Relaxed crystal structures

Zr5ZnSb3 (P63/mcm), relaxed in r2SCAN:
{"group": "P6_3/mcm", "cell": {"a": 8.635, "c": 5.847}, "sites": [["Zr", "4d", "1/3", "2/3", 0], ["Zr", "6g", 0.2677, 0, 0.25], ["Zn", "2b", 0, 0, 0], ["Sb", "6g", 0.6148, 0, 0.25]]}

ZrAuGa (P-6m2), relaxed in r2SCAN:
{"group": "P-6m2", "cell": {"a": 4.344, "c": 6.795}, "sites": [["Zr", "1a", 0, 0, 0], ["Zr", "1b", 0, 0, 0.5], ["Au", "2h", "1/3", "2/3", 0.2119], ["Ga", "2i", "2/3", "1/3", 0.2888]]}

ZrReSi (P-62m), relaxed in r2SCAN:
{"group": "P-62m", "cell": {"a": 6.972, "c": 3.423}, "sites": [["Zr", "3f", 0.4035, 0, 0], ["Re", "3g", 0.7461, 0, 0.5], ["Si", "1a", 0, 0, 0], ["Si", "2d", "1/3", "2/3", 0.5]]}

Zr5AlSb3 (P63/mcm), relaxed in r2SCAN:
{"group": "P6_3/mcm", "cell": {"a": 8.691, "c": 5.842}, "sites": [["Zr", "4d", "1/3", "2/3", 0], ["Zr", "6g", 0.2702, 0, 0.25], ["Al", "2b", 0, 0, 0], ["Sb", "6g", 0.6124, 0, 0.25]]}

ZrCuGe2 (P4/nmm), relaxed in r2SCAN:
{"group": "P4/nmm", "origin": 2, "cell": {"a": 3.788, "c": 9.2}, "sites": [["Zr", "2c", 0.25, 0.25, 0.2624], ["Cu", "2a", 0.75, 0.25, 0], ["Ge", "2b", 0.75, 0.25, 0.5], ["Ge", "2c", 0.25, 0.25, 0.8293]]}

ZrIrSi (Pnma), relaxed in r2SCAN:
{"group": "Pnma", "cell": {"a": 6.565, "b": 3.964, "c": 7.395}, "sites": [["Zr", "4c", 0.0169, 0.25, 0.1825], ["Ir", "4c", 0.1511, 0.25, 0.566], ["Si", "4c", 0.2795, 0.25, 0.8826]]}

Zr2Au2In (P4/mbm), relaxed in r2SCAN:
{"group": "P4/mbm", "cell": {"a": 7.482, "c": 3.681}, "sites": [["Zr", "4g", 0.1715, 0.6715, 0], ["Au", "4h", 0.3704, 0.8704, 0.5], ["In", "2b", 0, 0, 0.5]]}

Zr5CuPb3 (P63/mcm), relaxed in r2SCAN:
{"group": "P6_3/mcm", "cell": {"a": 8.75, "c": 5.93}, "sites": [["Zr", "4d", "1/3", "2/3", 0], ["Zr", "6g", 0.2565, 0, 0.25], ["Cu", "2b", 0, 0, 0], ["Pb", "6g", 0.6126, 0, 0.25]]}
